Relaxed structures from a DFT study of interstitial H near the interface of HfO2/SiO2 on Si(001)

They can include metastable forms and reference structures, such as a clean host or a free molecule. Learned potentials proposed many of the starting structures, and made any amorphous part.

A periodic cell (H5Hf33O130Si122, charge -1), relaxed in r2SCAN:
290
Lattice="10.8885 0 0 0 10.8885 0 1.0762 -0.3654 37.9438" pbc="T T T"
O 2.828 2.769 0.103
O 8.288 8.151 0.15
Si 9.437 9.301 0.237
Si 4.012 3.889 0.267
Si 1.572 1.768 0.403
Si 1.976 7.081 0.361
Si 4.067 9.422 0.381
Si 7.177 7.007 0.471
Si 7.488 1.834 0.551
Si 9.154 3.616 0.575
Si 0.212 8.182 1.518
Si 2.8 0.086 1.588
Si 5.648 2.815 1.629
Si 8.461 0.056 1.687
Si 3.006 5.499 1.697
Si 5.601 8.234 1.702
Si 0.074 2.805 1.823
Si 8.282 5.423 1.77
Si 4.239 1.417 2.95
Si 1.53 4.199 3.04
Si 9.751 6.835 2.973
Si 1.497 9.571 2.973
Si 6.997 9.616 3.006
Si 6.896 4.145 3.132
Si 4.314 6.848 3.099
Si 9.754 1.336 3.165
Si 2.892 2.779 4.345
Si 8.361 8.213 4.329
Si 5.595 0.065 4.353
Si 8.316 2.744 4.412
Si 0.183 5.529 4.41
Si 2.879 8.229 4.357
Si 0.221 -0.01 4.466
Si 5.611 5.511 4.505
Si 9.697 4.134 5.743
Si 4.246 9.587 5.734
Si 1.567 1.419 5.758
Si 6.942 1.403 5.751
Si 4.211 4.125 5.769
Si 1.531 6.887 5.753
Si 7.014 6.895 5.769
Si 9.687 9.542 5.758
Si 8.317 0.037 7.087
Si 2.908 0.062 7.124
Si 5.595 2.772 7.102
Si 11.062 2.772 7.107
Si 2.87 5.513 7.107
Si 8.352 5.508 7.11
Si 5.617 8.24 7.117
Si 11.043 8.199 7.121
Si 9.671 1.404 8.448
Si 6.961 4.148 8.434
Si 1.513 9.571 8.447
Si 4.271 1.42 8.488
Si 1.522 4.16 8.47
Si 9.696 6.849 8.502
Si 4.245 6.853 8.469
Si 6.982 9.595 8.489
Si 11.007 0.007 9.795
Si 5.641 0.081 9.849
Si 2.916 2.823 9.809
Si 8.297 2.782 9.79
Si 5.62 5.492 9.82
Si 2.876 8.228 9.813
Si 11.044 5.488 9.858
Si 8.323 8.211 9.853
Si 1.513 1.412 11.034
Si 4.288 9.561 11.149
Si 6.979 1.468 11.224
Si 9.638 4.121 11.171
Si 4.286 4.158 11.231
Si 1.498 6.887 11.197
Si 6.934 6.863 11.205
Si 9.635 9.594 11.241
Si 2.923 0.123 12.365
Si 11.008 2.668 12.405
Si 2.913 5.566 12.528
Si 8.2 0.013 12.601
Si 8.299 5.499 12.558
Si 11.022 8.233 12.597
Si 5.643 8.267 12.588
Si 5.637 2.802 12.653
Si 1.56 4.027 13.629
Si 1.631 9.65 13.73
Si 4.27 1.309 13.902
Si 9.711 1.3 13.861
Si 9.7 6.793 13.952
Si 4.178 6.959 13.966
Si 6.997 4.191 14.053
Si 7.079 9.429 14.062
Si 2.623 2.513 15.024
Si 10.979 5.131 14.995
Si 0.51 0.217 15.148
Si 8.735 2.962 15.15
Si 5.157 10.379 15.119
Si 3.275 8.824 15.169
Si 5.751 5.864 15.283
O 1.503 1.449 15.58
O 9.961 3.965 15.614
O 6.727 7.136 15.682
Si 8.353 7.032 15.848
H 0.845 5.757 16.11
H 8.434 5.629 16.349
O 3.083 3.322 16.371
H 5.38 -0.076 16.534
O 8.206 2.208 16.511
O 11.202 10.294 16.579
O 5.138 5.406 16.73
O 2.491 8.69 16.654
O 8.902 7.924 17.12
Si 1.304 9.399 17.517
Si 2.666 3.349 17.926
O 6.532 3.554 17.946
Si 7.92 2.723 18.007
O 1.144 3.911 18.115
Si 5.361 4.65 18.12
O 10.246 5.905 18.135
Si 9.891 7.468 18.314
O 11.264 8.307 18.277
O 2.781 1.867 18.545
O 9.286 3.475 18.51
O 3.884 4.183 18.631
Si 10.603 4.435 18.697
O 2.001 10.268 18.701
O 7.54 1.504 18.986
O 5.971 5.584 19.309
Si 2.137 0.766 19.511
O 9.101 7.691 19.744
O 0.649 1.325 19.907
O 6.765 10.06 20.008
Si 7.621 0.544 20.263
O 10.806 4.623 20.288
O 9.218 0.256 20.469
Si 6.414 5.182 20.813
O 3.001 0.587 20.869
Si 10.482 1.039 21.068
O 7.865 4.539 21.104
Si 9.241 7.972 21.322
Hf 6.05 8.785 21.305
O 5.312 4.15 21.451
O 6.412 6.645 21.539
O 7.148 1.203 21.659
O 3.278 5.757 21.68
O 10.358 8.982 21.712
O 10.072 2.394 21.946
Hf 9.746 4.441 21.858
O 4.197 8.223 21.912
O 7.875 8.535 22.111
O 2.867 3.143 22.172
Si 3.912 4.36 22.198
O 9.385 6.563 22.173
O 1.588 7.714 22.158
O 11.177 0.298 22.338
Si 3.047 7.186 22.383
O 5.464 10.25 22.579
Hf 3.166 1.04 22.776
O 11.315 4.806 23.178
Hf 0.752 9.247 23.166
O 2.653 9.958 23.3
Hf 7.596 6.609 23.364
Hf 6.616 0.841 23.532
O 4.928 1.935 23.575
O 1.638 1.822 23.778
O 6.487 4.98 23.844
O 3.867 4.584 23.862
Hf 10.478 1.541 23.966
O 8.445 1.968 24.036
O 8.879 4.845 23.997
O 3.369 7.196 24.061
O 5.904 7.59 24.081
Hf 4.485 9.183 24.131
Hf 1.874 3.832 24.199
Hf 10.449 6.037 24.741
O 11.494 7.829 24.681
O 10.668 10.599 24.74
O 8.746 7.446 24.812
O 6.25 10.141 24.901
Hf 7.528 3.59 25.037
Hf 5.057 5.905 25.005
O 3.746 0.335 25.086
O 11.022 3.064 25.278
O 1.397 5.48 25.489
O 6.598 1.663 25.552
Hf 4.558 2.188 25.718
O 2.743 3.016 25.929
O 5.608 4 25.962
Hf 2.182 7.315 26.026
O 3.738 8.77 26.038
O 6.717 6.266 26.343
O 3.778 6.015 26.526
O 8.625 9.768 26.532
O 9.811 5.995 26.622
Hf 6.847 -0.241 26.762
Hf 8.316 7.582 26.798
Hf 10.544 10.418 26.799
O 1.475 0.772 26.86
O 8.015 3.754 26.929
O 1.303 9.12 26.881
Hf 3.044 10.473 26.912
O 9.94 1.447 27.047
Hf 0.958 2.711 27.172
O 4.707 0.904 27.369
O 6.505 8.826 27.565
Hf 6.526 4.914 27.91
O 9.992 7.948 28.029
O 1.969 6.908 28.086
O 7.281 1.133 28.203
O 10.407 3.91 28.213
O 2.249 3.796 28.336
Hf 8.895 2.492 28.391
O 4.913 3.687 28.488
Hf 3.401 5.468 28.511
O 8.042 6.171 28.562
Hf 9.974 5.852 28.757
O 5.24 6.398 28.862
O 2.79 9.722 28.879
O 10.634 10.334 28.881
Hf 0.852 8.511 28.985
Hf 5.606 1.881 29.211
O 0.933 1.865 29.353
O 7.31 3.464 29.413
Hf 5.767 8.34 29.392
O 5.42 10.499 29.677
O 3.733 1.514 29.903
O 11.085 6.935 30.118
Hf 2.359 2.973 30.211
O 9.291 1.883 30.286
O 2.909 5.118 30.393
O 7.385 8.214 30.364
Hf 3.614 10.374 30.532
Hf 10.906 0.49 30.593
O 9.54 4.673 30.735
O 4.408 8.48 30.895
O 0.926 9.364 30.892
O 5.85 2.508 31.242
Hf 7.931 3.249 31.402
O 1.946 0.862 31.606
O 1.051 3.69 31.658
Si 7.711 8.403 31.935
Si 10.574 4.51 31.957
O 3.496 3.381 32.077
O 7.064 4.934 32.062
Hf 11.164 7.87 32.141
O 9.171 7.835 32.191
O 9.88 0.092 32.281
O 2.391 7.217 32.258
O 7.464 9.949 32.314
Si 4.829 2.602 32.514
Hf 2.511 5.188 32.468
O 7.803 1.703 32.621
O 11.233 5.817 32.625
O 6.496 7.591 32.746
O 3.206 9.842 32.704
Si 8.406 0.246 32.924
O 4.258 1.116 32.881
O 4.716 5.947 32.939
Si 2.742 0.48 32.998
Hf 4.051 7.957 32.961
O 9.74 3.602 33.052
Si 6.366 5.938 33.083
O 5.436 3.326 33.841
O 11.181 8.739 33.918
O 1.91 0.786 34.309
O 2.428 5.211 34.425
O 8.247 0.075 34.546
O 7.174 5.837 34.494
Si 9.962 3.451 34.719
O 3.403 7.627 34.811
O 11.489 2.895 35.042
O 8.76 2.526 35.235
O 9.239 7.481 35.214
O 3.467 2.553 35.302
O 9.623 4.929 35.262
Si 10.733 8.159 35.35
Si 1.937 1.971 35.431
Si 5.094 2.812 35.37
Si 2.422 6.468 35.441
O 6.175 1.579 35.509
Si 8.47 6.075 35.461
Si 7.788 1.255 35.552
O 11.801 6.998 35.707
O 5.419 3.829 36.599
O 10.784 9.248 36.578
O 1.837 1.29 36.892
O 2.838 5.905 36.904
O 8.134 0.804 37.048
O 7.843 6.015 36.953
H 5.782 9.627 37.106
H 10.708 3.666 37.183
O 4.058 7.923 37.845

A periodic cell (H5Hf33O130Si122, charge -1), relaxed in r2SCAN:
290
Lattice="10.8885 0 0 0 10.8885 0 1.0762 -0.3654 37.9438" pbc="T T T"
O 2.864 2.751 0.11
O 8.328 8.131 0.16
Si 9.471 9.288 0.243
Si 4.044 3.875 0.271
Si 1.605 1.753 0.408
Si 2.015 7.069 0.364
Si 4.113 9.405 0.395
Si 7.212 6.992 0.481
Si 7.523 1.818 0.557
Si 9.194 3.599 0.586
Si 0.254 8.172 1.522
Si 2.841 0.071 1.595
Si 5.686 2.804 1.635
Si 8.498 0.04 1.697
Si 3.042 5.485 1.705
Si 5.645 8.219 1.724
Si 0.115 2.79 1.838
Si 8.323 5.408 1.777
Si 4.283 1.401 2.958
Si 9.797 6.821 2.978
Si 1.541 9.554 2.981
Si 7.045 9.597 3.029
Si 6.941 4.127 3.141
Si 1.573 4.183 3.057
Si 4.356 6.827 3.112
Si 9.797 1.316 3.176
Si 5.642 0.053 4.367
Si 8.361 2.728 4.423
Si 2.942 2.763 4.36
Si 0.226 5.521 4.422
Si 2.924 8.213 4.369
Si 8.417 8.192 4.351
Si 0.271 -0.028 4.477
Si 5.659 5.491 4.518
Si 4.296 9.569 5.745
Si 1.619 1.398 5.772
Si 6.991 1.39 5.769
Si 4.264 4.106 5.788
Si 9.744 4.12 5.752
Si 1.58 6.873 5.769
Si 7.072 6.863 5.787
Si 9.747 9.524 5.78
Si 2.964 0.044 7.145
Si 8.375 0.026 7.099
Si 0.231 2.766 7.108
Si 5.647 2.756 7.13
Si 2.924 5.499 7.12
Si 8.4 5.47 7.145
Si 5.675 8.22 7.117
Si 0.216 8.187 7.152
Si 9.727 1.409 8.447
Si 4.322 1.404 8.517
Si 1.582 4.139 8.483
Si 7.004 4.114 8.494
Si 4.312 6.838 8.473
Si 9.755 6.821 8.516
Si 1.581 9.561 8.487
Si 7.038 9.574 8.489
Si 11.07 0.041 9.796
Si 8.363 2.744 9.843
Si 2.973 2.812 9.842
Si 2.969 8.206 9.837
Si 8.372 8.186 9.85
Si 5.706 0.054 9.86
Si 5.646 5.473 9.862
Si 11.111 5.464 9.871
Si 1.56 1.428 11.082
Si 9.704 4.111 11.198
Si 1.607 6.842 11.191
Si 6.994 6.837 11.22
Si 4.365 9.561 11.19
Si 9.714 9.58 11.187
Si 7.035 1.399 11.277
Si 4.319 4.139 11.296
Si 2.984 0.125 12.388
Si 11.083 2.708 12.472
Si 11.122 8.238 12.48
Si 8.322 -0.056 12.635
Si 2.912 5.506 12.629
Si 8.376 5.51 12.574
Si 5.684 8.202 12.632
Si 5.717 2.782 12.681
Si 1.69 9.615 13.709
Si 1.42 4.154 13.833
Si 9.785 1.266 13.861
Si 4.279 1.364 13.921
Si 9.797 6.892 13.862
Si 4.246 6.912 14.022
Si 7.105 4.153 14.069
Si 7.024 9.5 14.15
Si 2.588 2.562 15.036
Si 0.575 0.183 15.129
Si 8.772 2.84 15.193
Si 10.641 5.245 15.233
Si 3.294 8.78 15.193
Si 5.097 10.427 15.205
Si 5.866 5.798 15.297
Si 8.282 7.833 15.434
O 1.583 1.383 15.588
O 10.096 3.685 15.655
O 6.968 6.911 15.746
H 9.231 5.715 15.812
H 0.671 5.91 16.191
O 3.078 3.31 16.406
O 8.143 2.106 16.525
O 11.203 10.253 16.541
H 5.359 -0.043 16.615
O 5.14 5.413 16.715
O 2.503 8.672 16.671
O 8.928 8.07 16.952
Si 1.288 9.371 17.508
Si 2.611 3.385 17.944
O 6.494 3.546 17.901
Si 7.871 2.7 17.998
O 1.095 3.987 18.097
Si 5.331 4.647 18.107
O 10.053 5.926 18.168
Si 9.798 7.519 18.205
O 11.234 8.268 18.231
O 9.239 3.458 18.482
O 2.694 1.91 18.588
O 3.848 4.211 18.632
Si 10.525 4.464 18.673
O 1.96 10.271 18.686
O 7.465 1.518 19.008
O 5.955 5.569 19.297
Si 2.069 0.766 19.513
O 9.001 7.81 19.637
O 0.569 1.288 19.901
O 6.673 10.079 20.003
Si 7.545 0.55 20.273
O 10.756 4.617 20.265
O 9.137 0.244 20.477
Si 6.382 5.176 20.804
O 2.927 0.579 20.875
Si 10.406 1.027 21.069
O 7.823 4.518 21.101
Si 9.186 7.995 21.232
Hf 5.998 8.79 21.304
O 5.277 4.148 21.445
O 6.373 6.647 21.52
O 7.086 1.21 21.67
O 3.245 5.754 21.676
O 10.34 8.954 21.653
Hf 9.709 4.446 21.84
O 10.025 2.393 21.94
O 4.149 8.226 21.908
O 9.311 6.568 22.066
O 7.84 8.557 22.071
O 2.838 3.141 22.178
Si 3.882 4.359 22.196
O 1.547 7.697 22.164
O 11.087 0.281 22.344
Si 3.009 7.18 22.382
O 5.402 10.263 22.583
Hf 3.135 1.03 22.778
Hf 0.697 9.234 23.145
O 11.285 4.813 23.165
Hf 7.577 6.623 23.33
O 2.595 9.953 23.303
Hf 6.574 0.842 23.541
O 4.893 1.945 23.585
O 1.594 1.812 23.759
O 6.464 4.995 23.83
O 3.837 4.591 23.858
Hf 10.436 1.536 23.962
O 8.407 1.975 24.033
O 8.853 4.862 23.972
O 3.34 7.197 24.059
O 5.877 7.6 24.057
Hf 4.442 9.183 24.128
Hf 1.842 3.826 24.181
Hf 10.427 6.029 24.742
O 11.461 7.823 24.678
O 10.631 10.595 24.742
O 8.725 7.446 24.79
O 6.218 10.137 24.902
Hf 7.501 3.601 25.022
Hf 5.036 5.914 24.991
O 3.716 0.332 25.077
O 10.993 3.068 25.269
O 1.374 5.475 25.484
O 6.57 1.665 25.555
Hf 4.533 2.193 25.719
O 2.712 3.012 25.914
O 5.584 4.005 25.946
Hf 2.155 7.312 26.018
O 3.712 8.767 26.037
O 6.695 6.269 26.335
O 3.758 6.017 26.518
O 8.598 9.767 26.528
O 9.781 5.992 26.618
Hf 6.816 -0.244 26.76
Hf 8.293 7.582 26.782
Hf 10.518 10.416 26.795
O 1.451 0.772 26.858
O 7.992 3.754 26.916
O 1.279 9.118 26.877
Hf 3.019 10.471 26.908
O 9.92 1.448 27.043
Hf 0.936 2.712 27.162
O 4.684 0.896 27.365
O 6.486 8.818 27.562
Hf 6.505 4.914 27.899
O 9.971 7.945 28.021
O 1.944 6.903 28.08
O 7.261 1.131 28.199
O 10.385 3.912 28.208
O 2.233 3.792 28.328
Hf 8.873 2.493 28.383
O 4.897 3.676 28.472
Hf 3.377 5.469 28.501
O 8.018 6.171 28.557
Hf 9.95 5.854 28.753
O 5.22 6.392 28.857
O 2.769 9.718 28.874
O 10.614 10.332 28.881
Hf 0.831 8.511 28.98
Hf 5.59 1.879 29.207
O 0.92 1.865 29.354
O 7.294 3.468 29.409
Hf 5.759 8.331 29.391
O 5.404 10.49 29.669
O 3.721 1.508 29.903
O 11.064 6.936 30.115
Hf 2.35 2.971 30.207
O 9.274 1.881 30.279
O 2.898 5.113 30.388
O 7.376 8.211 30.369
Hf 3.599 10.366 30.526
Hf 10.894 0.489 30.589
O 9.532 4.667 30.74
O 4.398 8.474 30.892
O 0.918 9.362 30.888
O 5.843 2.504 31.24
Hf 7.922 3.246 31.398
O 1.937 0.858 31.609
O 1.047 3.687 31.658
Si 7.706 8.405 31.938
Si 10.569 4.505 31.959
O 3.494 3.38 32.075
O 7.065 4.931 32.071
Hf 11.16 7.868 32.14
O 9.166 7.842 32.197
O 9.874 0.094 32.28
O 2.389 7.212 32.257
O 7.457 9.952 32.316
Si 4.825 2.598 32.515
Hf 2.506 5.185 32.466
O 7.799 1.706 32.625
O 11.229 5.815 32.623
O 3.202 9.838 32.701
O 6.494 7.591 32.753
Si 8.401 0.248 32.925
O 4.253 1.114 32.882
O 4.718 5.944 32.945
Si 2.738 0.476 32.997
Hf 4.049 7.953 32.958
O 9.746 3.596 33.061
Si 6.368 5.938 33.092
O 5.439 3.317 33.842
O 11.189 8.728 33.921
O 1.917 0.781 34.316
O 2.43 5.208 34.424
O 8.252 0.071 34.547
O 7.181 5.838 34.501
Si 9.972 3.445 34.725
O 3.405 7.626 34.812
O 11.499 2.888 35.053
O 8.773 2.519 35.245
O 9.25 7.475 35.224
O 3.478 2.549 35.311
O 9.631 4.923 35.271
Si 1.948 1.965 35.439
Si 5.106 2.806 35.374
Si 2.432 6.463 35.443
Si 10.745 8.15 35.355
O 6.188 1.574 35.519
Si 8.479 6.069 35.468
Si 7.801 1.249 35.56
O 11.811 6.99 35.719
O 5.438 3.824 36.602
O 10.803 9.242 36.584
O 1.86 1.282 36.902
O 2.863 5.902 36.904
O 7.86 6.009 36.965
O 8.156 0.794 37.055
H 5.835 9.609 37.124
H 10.751 3.65 37.195
O 4.11 7.902 37.855

A periodic cell (H5Hf33O130Si122, charge +1), relaxed in r2SCAN:
290
Lattice="10.8885 0 0 0 10.8885 0 1.0762 -0.3654 37.9438" pbc="T T T"
O 2.849 2.746 0.151
O 8.311 8.13 0.206
Si 4.03 3.87 0.278
Si 9.458 9.282 0.254
Si 1.585 1.748 0.408
Si 1.999 7.058 0.364
Si 4.098 9.402 0.403
Si 7.196 6.984 0.487
Si 7.51 1.812 0.554
Si 9.18 3.594 0.592
Si 0.238 8.159 1.531
Si 2.821 0.065 1.6
Si 5.671 2.794 1.64
Si 8.481 0.035 1.704
Si 3.026 5.477 1.712
Si 5.627 8.21 1.731
Si 0.095 2.78 1.846
Si 8.304 5.397 1.788
Si 4.266 1.391 2.962
Si 9.78 6.808 2.986
Si 1.524 9.544 2.985
Si 7.028 9.588 3.033
Si 6.92 4.116 3.147
Si 1.556 4.173 3.059
Si 4.336 6.82 3.118
Si 9.777 1.31 3.185
Si 5.622 0.04 4.371
Si 8.34 2.719 4.429
Si 2.922 2.751 4.362
Si 0.208 5.503 4.43
Si 2.904 8.203 4.375
Si 8.397 8.18 4.355
Si 0.251 -0.04 4.48
Si 5.639 5.481 4.521
Si 1.599 1.385 5.774
Si 6.973 1.375 5.771
Si 4.243 4.095 5.788
Si 9.723 4.105 5.762
Si 1.561 6.86 5.773
Si 7.05 6.85 5.791
Si 9.728 9.51 5.783
Si 4.276 9.557 5.751
Si 2.94 0.03 7.148
Si 8.353 0.006 7.102
Si 5.627 2.743 7.124
Si 11.088 2.738 7.115
Si 2.902 5.484 7.123
Si 5.652 8.203 7.124
Si 8.384 5.465 7.151
Si 11.085 8.173 7.155
Si 4.304 1.393 8.509
Si 9.708 1.368 8.466
Si 1.542 4.129 8.471
Si 6.989 4.097 8.484
Si 4.284 6.825 8.482
Si 9.733 6.822 8.529
Si 1.56 9.542 8.493
Si 7.018 9.556 8.492
Si 11.043 -0.011 9.828
Si 8.335 2.717 9.835
Si 2.928 2.793 9.81
Si 5.641 5.461 9.85
Si 5.68 0.032 9.852
Si 11.089 5.458 9.875
Si 2.94 8.193 9.85
Si 8.358 8.191 9.874
Si 1.557 1.387 11.068
Si 4.273 4.133 11.234
Si 9.678 4.084 11.18
Si 1.568 6.839 11.213
Si 6.974 6.833 11.223
Si 4.347 9.548 11.191
Si 7.014 1.368 11.267
Si 9.693 9.547 11.274
Si 2.958 0.091 12.401
Si 11.074 2.685 12.425
Si 5.594 2.705 12.595
Si 2.951 5.541 12.602
Si 8.368 5.487 12.561
Si 5.672 8.204 12.637
Si 11.096 8.18 12.592
Si 8.286 -0.041 12.698
Si 1.538 4.058 13.719
Si 1.678 9.603 13.752
Si 4.253 1.313 13.948
Si 9.844 1.259 13.87
Si 6.789 4.282 13.85
Si 9.729 6.822 13.97
Si 4.213 6.973 14.048
Si 6.988 9.486 14.184
H 7.62 3.354 14.82
Si 2.615 2.535 15.087
Si 10.973 5.205 15.098
Si 0.591 0.162 15.18
Si 5.776 5.847 15.339
Si 3.269 8.803 15.255
Si 5.089 10.419 15.269
Si 9.033 2.748 15.393
Si 8.234 7.852 15.494
O 1.536 1.42 15.617
O 9.889 4.071 15.718
O 7.051 6.761 15.772
H 0.872 5.823 16.183
O 3.045 3.35 16.418
O 11.205 10.254 16.582
H 5.368 -0.019 16.663
O 8.362 2.06 16.675
O 5.078 5.433 16.738
O 2.484 8.663 16.713
O 8.905 8.094 16.972
Si 1.282 9.373 17.578
O 6.572 3.599 17.724
Si 2.619 3.379 17.986
O 10.057 5.925 17.999
Si 7.905 2.749 18.099
O 1.108 4.009 18.126
Si 5.368 4.632 18.113
Si 9.784 7.511 18.227
O 11.217 8.259 18.246
O 2.684 1.883 18.56
O 9.267 3.508 18.564
O 3.904 4.151 18.642
Si 10.548 4.538 18.713
O 1.962 10.271 18.728
O 7.361 1.631 19.094
O 6.018 5.523 19.286
Si 2.081 0.775 19.563
O 8.993 7.748 19.641
O 0.587 1.314 19.919
O 6.662 10.118 20.01
Si 7.529 0.582 20.313
O 10.763 4.814 20.269
O 9.138 0.32 20.39
Si 6.408 5.203 20.833
O 2.955 0.604 20.898
Si 10.389 1.07 21.069
O 7.848 4.541 21.104
Si 9.199 8.018 21.239
Hf 5.995 8.841 21.353
O 5.291 4.185 21.453
O 6.397 6.692 21.496
O 10.379 8.98 21.564
O 7.125 1.206 21.729
O 3.256 5.78 21.671
O 10.032 2.453 21.909
Hf 9.73 4.496 21.873
O 4.142 8.255 21.86
O 9.324 6.612 22.093
O 7.866 8.606 22.069
O 2.868 3.161 22.186
Si 3.895 4.393 22.213
O 1.548 7.719 22.158
O 11.009 0.3 22.352
Si 3.015 7.212 22.374
O 5.373 10.318 22.612
Hf 3.168 1.059 22.824
Hf 0.689 9.254 23.132
O 11.305 4.844 23.169
O 2.576 9.979 23.301
Hf 7.588 6.676 23.35
Hf 6.582 0.864 23.604
O 4.917 1.993 23.624
O 1.589 1.832 23.739
O 6.477 5.047 23.825
O 3.84 4.635 23.866
Hf 10.435 1.558 23.985
O 8.414 2.012 24.042
O 8.868 4.891 23.959
O 3.35 7.243 24.05
O 5.879 7.654 24.028
Hf 1.852 3.847 24.197
Hf 4.425 9.225 24.156
O 11.464 7.849 24.668
O 10.635 10.619 24.75
Hf 10.433 6.056 24.76
O 8.732 7.477 24.805
O 6.214 10.16 24.932
Hf 7.505 3.637 25.027
Hf 5.043 5.956 24.993
O 3.716 0.36 25.068
O 11.005 3.096 25.274
O 1.383 5.502 25.489
O 6.587 1.691 25.59
Hf 4.548 2.226 25.761
O 2.72 3.029 25.915
O 5.59 4.04 25.928
Hf 2.156 7.338 26.026
O 3.715 8.794 26.051
O 6.699 6.295 26.329
O 3.763 6.048 26.517
O 8.597 9.791 26.545
O 9.789 6.014 26.628
Hf 6.809 -0.233 26.801
Hf 8.295 7.609 26.806
Hf 10.516 10.441 26.808
O 1.451 0.796 26.86
O 7.996 3.78 26.919
O 1.275 9.138 26.882
Hf 3.012 10.494 26.925
O 9.921 1.475 27.046
Hf 0.933 2.734 27.178
O 4.69 0.894 27.372
O 6.498 8.818 27.58
Hf 6.506 4.934 27.901
O 9.968 7.963 28.039
O 1.944 6.923 28.084
O 7.268 1.146 28.223
O 10.387 3.933 28.219
O 2.24 3.805 28.333
Hf 8.873 2.515 28.395
O 4.906 3.666 28.437
Hf 3.371 5.488 28.502
O 8.016 6.193 28.559
Hf 9.948 5.872 28.771
O 5.219 6.393 28.861
O 2.762 9.74 28.88
O 10.615 10.353 28.887
Hf 0.829 8.53 28.992
Hf 5.596 1.897 29.222
O 0.92 1.884 29.357
O 7.293 3.492 29.416
Hf 5.761 8.333 29.409
O 5.405 10.491 29.668
O 3.726 1.522 29.912
O 11.067 6.953 30.128
Hf 2.35 2.983 30.215
O 9.275 1.904 30.289
O 2.908 5.125 30.39
O 7.375 8.209 30.387
Hf 3.604 10.377 30.532
Hf 10.893 0.508 30.599
O 9.528 4.689 30.751
O 4.395 8.482 30.902
O 0.913 9.38 30.898
O 5.843 2.523 31.25
Hf 7.921 3.265 31.407
O 1.937 0.878 31.615
O 1.046 3.709 31.66
Si 10.568 4.525 31.968
Si 7.702 8.418 31.955
O 3.491 3.394 32.086
O 7.063 4.947 32.086
Hf 11.156 7.885 32.149
O 9.164 7.859 32.221
O 9.871 0.108 32.287
O 2.386 7.229 32.269
O 7.451 9.968 32.318
Si 4.822 2.614 32.523
Hf 2.506 5.202 32.467
O 7.798 1.725 32.64
O 11.226 5.833 32.636
O 3.201 9.854 32.708
O 6.49 7.607 32.775
Si 8.397 0.262 32.927
O 4.252 1.131 32.897
Si 2.738 0.491 33.001
O 4.712 5.959 32.955
Hf 4.046 7.969 32.97
O 9.748 3.61 33.07
Si 6.362 5.953 33.102
O 5.432 3.331 33.856
O 11.191 8.735 33.941
O 1.914 0.792 34.322
O 2.422 5.211 34.431
O 7.172 5.847 34.517
O 8.25 0.079 34.552
Si 9.968 3.454 34.729
O 3.402 7.631 34.829
O 11.493 2.899 35.076
O 8.775 2.527 35.266
O 3.474 2.554 35.341
O 9.627 4.927 35.289
O 9.245 7.481 35.254
Si 1.941 1.973 35.442
Si 5.1 2.811 35.379
Si 2.427 6.466 35.445
Si 10.743 8.151 35.366
O 6.185 1.584 35.534
Si 8.473 6.072 35.474
Si 7.798 1.257 35.558
O 11.81 6.996 35.749
O 5.427 3.821 36.623
O 10.792 9.239 36.607
O 1.846 1.286 36.911
O 2.857 5.894 36.911
O 7.852 6.005 36.978
O 8.145 0.792 37.061
H 5.825 9.608 37.139
H 10.751 3.66 37.214
O 4.091 7.9 37.881
